Relaxed crystal structures

Ta12VO33 (C2), relaxed in r2SCAN:
{"group": "C2", "cell": {"a": 22.253, "b": 3.841, "c": 17.704, "beta": 123.47}, "sites": [["V", "2b", 0, 0.2511, 0.5], ["Ta", "4c", 0.0845, 0, 0.1235], ["Ta", "4c", 0.2506, 0.0027, 0.3677], ["Ta", "4c", 0.1281, -0.0018, 0.4562], ["Ta", "4c", 0.9607, -0.0001, 0.2106], ["Ta", "4c", 0.7937, -0.0028, 0.9667], ["Ta", "4c", 0.627, 0.0044, 0.7231], ["O", "4c", 0.083, 0.5, 0.1215], ["O", "4c", 0.2751, 0.5038, 0.3983], ["O", "4c", 0.1494, 0.5037, 0.4915], ["O", "4c", 0.9483, 0.4994, 0.2288], ["O", "4c", 0.7772, 0.4967, 0.9793], ["O", "4c", 0.6064, 0.4993, 0.7303], ["O", "2a", 0, 0.0001, 0], ["O", "4c", 0.1722, 0.0004, 0.2502], ["O", "4c", 0.0469, -0.0027, 0.3422], ["O", "4c", 0.8754, -0.003, 0.0932], ["O", "4c", 0.7049, -0.0053, 0.846], ["O", "4c", 0.1948, 0.008, 0.4198], ["O", "4c", 0.0229, 0.0003, 0.173], ["O", "4c", 0.851, -0.0009, 0.922], ["O", "4c", 0.6817, 0.0061, 0.675], ["O", "4c", 0.0699, 0.0131, 0.5123], ["O", "4c", 0.5344, -0.0108, 0.5967]]}

Ta13O33 (C2), relaxed in r2SCAN:
{"group": "C2", "cell": {"a": 22.367, "b": 3.815, "c": 17.811, "beta": 123.27}, "sites": [["Ta", "4c", 0.089, 0.0004, 0.1291], ["Ta", "4c", 0.2532, -0.0058, 0.3687], ["Ta", "4c", 0.1285, -0.0096, 0.4527], ["Ta", "4c", 0.961, 0.006, 0.2086], ["Ta", "4c", 0.7945, 0.0043, 0.9675], ["Ta", "4c", 0.6286, 0.0095, 0.7273], ["Ta", "2b", 0, 0.2501, 0.5], ["O", "4c", 0.0773, 0.5012, 0.1121], ["O", "4c", 0.2757, 0.4945, 0.3988], ["O", "4c", 0.1512, 0.4928, 0.4907], ["O", "4c", 0.9483, 0.5057, 0.227], ["O", "4c", 0.7774, 0.5047, 0.9802], ["O", "4c", 0.6071, 0.5076, 0.7342], ["O", "2a", 0, 0.0004, 0], ["O", "4c", 0.1732, -0.0033, 0.2506], ["O", "4c", 0.0477, -0.0003, 0.3408], ["O", "4c", 0.8775, 0.0049, 0.0919], ["O", "4c", 0.7061, 0.0059, 0.8482], ["O", "4c", 0.1958, -0.0048, 0.4178], ["O", "4c", 0.0252, 0.0044, 0.1742], ["O", "4c", 0.85, 0.003, 0.9201], ["O", "4c", 0.6821, -0.0006, 0.677], ["O", "4c", 0.0749, -0.0091, 0.5128], ["O", "4c", 0.5368, 0.0109, 0.6033]]}

Ta13O33 (C2/m), relaxed in r2SCAN:
{"group": "C2/m", "cell": {"a": 22.527, "b": 3.838, "c": 15.327, "beta": 91.62}, "sites": [["Ta", "2a", 0, 0, 0], ["Ta", "4i", 0.0693, 0, 0.2332], ["Ta", "4i", 0.1369, 0, 0.4687], ["Ta", "4i", 0.9123, 0, 0.3236], ["Ta", "4i", 0.8433, 0, 0.0921], ["Ta", "4i", 0.7753, 0, 0.8588], ["Ta", "4i", 0.7075, 0, 0.6248], ["O", "2b", 0, 0.5, 0], ["O", "4i", 0.57, 0, 0.2419], ["O", "4i", 0.6544, 0, 0.4976], ["O", "4i", 0.3874, 0, 0.333], ["O", "4i", 0.32, 0, 0.0999], ["O", "4i", 0.2522, 0, 0.863], ["O", "4i", 0.1845, 0, 0.612], ["O", "4i", 0.035, 0, 0.1189], ["O", "4i", 0.1002, 0, 0.3633], ["O", "4i", 0.868, 0, 0.2129], ["O", "4i", 0.8039, 0, 0.9742], ["O", "4i", 0.7345, 0, 0.7367], ["O", "4i", 0.9874, 0, 0.2864], ["O", "4i", 0.9182, 0, 0.0488], ["O", "4i", 0.8479, 0, 0.8062], ["O", "4i", 0.7777, 0, 0.5682], ["O", "4i", 0.0745, 0, 0.55]]}

Ta13O33 (P2/m), relaxed in r2SCAN:
{"group": "P2/m", "cell": {"a": 9.542, "b": 3.819, "c": 16.009, "beta": 104.08}, "sites": [["Ta", "1a", 0, 0, 0], ["Ta", "2m", 0.766, 0, 0.1553], ["Ta", "2m", 0.5442, 0, 0.3072], ["Ta", "2m", 0.2951, 0, 0.4561], ["Ta", "2m", 0.0905, 0, 0.6211], ["Ta", "2m", 0.8261, 0, 0.7624], ["Ta", "2m", 0.6324, 0, 0.9416], ["O", "1b", 0, 0.5, 0], ["O", "2n", 0.7421, 0.5, 0.1584], ["O", "2n", 0.5515, 0.5, 0.327], ["O", "2n", 0.2654, 0.5, 0.4572], ["O", "2n", 0.0894, 0.5, 0.6382], ["O", "2n", 0.7957, 0.5, 0.7638], ["O", "2n", 0.6493, 0.5, 0.941], ["O", "1g", 0.5, 0, 0.5], ["O", "1c", 0, 0, 0.5], ["O", "2m", 0.277, 0, 0.5774], ["O", "2m", 0.2651, 0, 0.7268], ["O", "2m", 0.0311, 0, 0.7941], ["O", "2m", 0.8381, 0, 0.8899], ["O", "2m", 0.8217, 0, 0.0424], ["O", "2m", 0.5798, 0, 0.0647], ["O", "2m", 0.4429, 0, 0.1903], ["O", "2m", 0.3553, 0, 0.3399], ["O", "2m", 0.1108, 0, 0.3578]]}
